Relaxed structures from a DFT study of the aqueous cleavage of the Si-O bond of Si(OH)F2-OH by HF2⁻; 3 further explicit waters

They can include metastable forms and fragments. Learned potentials proposed many of the starting structures.

The reactants' complex (4 F, 9 H, 5 O and 1 Si atoms, charge -1, singlet), relaxed in B3LYP-D4 in a continuum of water:
19
pbc="F F F"
O 1.479 -0.597 1.886
Si 0.144 -0.03 2.572
F 0.299 1.553 2.825
F 0.094 -0.661 4.043
O -1.263 -0.339 1.879
F 2.045 -0.069 -0.537
F 1.301 -1.669 -2.042
O -1.827 0.573 -0.465
O -1.419 -1.529 -2.194
O 0.458 2.074 -0.762
H 1.708 -0.4 0.928
H -1.498 0.007 0.948
H 1.643 -0.952 -1.367
H -1.057 1.174 -0.625
H -1.715 -0.163 -1.116
H -0.44 -1.609 -2.203
H -1.662 -1.32 -3.109
H 1.107 1.335 -0.684
H 0.605 2.622 0.023

The products' complex (4 F, 9 H, 5 O and 1 Si atoms, charge -1, singlet), relaxed in B3LYP-D4 in a continuum of water:
19
pbc="F F F"
O -1.467 0.603 0.14
Si -1.828 -0.856 0.835
F -2.172 -0.089 2.301
F -1.493 -1.72 -0.585
O 1.913 -0.696 -1.563
F -3.347 -1.476 0.825
F -0.653 -1.728 1.602
O 0.568 1.961 1.413
O -0.295 0.728 -2.3
O 1.939 -0.439 1.168
H 2.755 -0.352 -1.895
H 1.968 -0.608 -0.577
H 0.528 0.212 -2.102
H 1.54 0.456 1.295
H 0.896 2.657 0.825
H -0.744 0.228 -2.998
H -1.121 0.581 -0.79
H -0.222 1.587 0.953
H 1.236 -1.049 1.452

An intermediate (4 F, 9 H, 5 O and 1 Si atoms, charge -1, singlet), relaxed in B3LYP-D4 in a continuum of water:
19
pbc="F F F"
O 1.355 -0.139 -1.03
Si 0.584 1.32 -1.292
F 1.387 2.499 -2.11
F 1.165 1.964 0.171
O -0.982 1.621 -0.76
F -0.004 0.721 -2.778
F 2.108 -0.844 1.582
O -1.673 0.704 1.726
O -0.277 -2.349 -0.86
O -0.177 -1.545 1.746
H 1.115 -1.149 1.689
H -1.666 1.365 -1.396
H 1.778 -0.229 -0.153
H -1.387 1.354 2.386
H 0.3 -1.577 -1.075
H -0.737 -0.721 1.789
H -1.109 -2.18 -1.329
H -1.436 1.102 0.852
H -0.343 -1.918 0.841

An intermediate (4 F, 9 H, 5 O and 1 Si atoms, charge -1, singlet), relaxed in B3LYP-D4 in a continuum of water:
19
pbc="F F F"
O 0.774 1.92 0.269
Si 0.525 0.524 1.274
F 0.239 1.407 2.686
F 0.194 -0.937 2.042
O -1.215 0.584 0.805
F 2.175 0.391 1.631
F -2.622 -1.251 0.414
O 0.566 1.195 -2.31
O -0.641 -2.764 -0.464
O 0.873 -0.588 -0.28
H -0.785 -3.032 -1.385
H -1.449 1.325 0.227
H 1.618 2.356 0.451
H -1.935 -0.354 0.607
H 0.334 -1.431 -0.36
H -1.479 -2.319 -0.184
H 0.663 1.703 -1.464
H 1.372 1.38 -2.816
H 0.793 -0.107 -1.143

An intermediate (4 F, 9 H, 5 O and 1 Si atoms, charge -1, singlet), relaxed in B3LYP-D4 in a continuum of water:
19
pbc="F F F"
O 0.218 1.143 -0.954
Si -0.762 1.362 0.449
F -1.801 1.332 1.799
F -1.931 2.229 -0.423
O -1.774 -0.251 -0.105
F -0.014 2.782 0.975
F 2.705 0.009 1.096
O -0.305 -2.393 -0.554
O 1.826 -0.952 -1.421
O 0.355 0.305 1.326
H 1.673 0.167 1.193
H -2.459 -0.493 0.539
H -0.14 1.592 -1.731
H -1.226 -1.083 -0.27
H 2.412 -0.854 -0.648
H 1.239 -0.152 -1.339
H 0.531 -1.984 -0.904
H -0.65 -2.936 -1.279
H 0.104 0.179 2.251

An intermediate (4 F, 9 H, 5 O and 1 Si atoms, charge -1, singlet), relaxed in B3LYP-D4 in a continuum of water:
19
pbc="F F F"
O -0.288 1.314 0.379
Si 1.373 0.844 0.386
F 1.993 2.368 0.01
F 1.464 1.13 2.046
O 1.245 0.393 -1.349
F 2.927 0.152 0.405
F -0.602 -0.577 -2.456
O -2.46 0.102 1.413
O -1.42 -1.863 -0.206
O 0.791 -0.964 0.871
H -1.304 -1.451 -1.09
H 0.246 -0.136 -1.949
H -0.606 1.585 -0.493
H 2.073 0.063 -1.726
H -0.041 -1.347 0.439
H -1.997 -1.239 0.295
H -1.666 0.61 1.097
H -3.225 0.639 1.157
H 1.497 -1.623 0.771
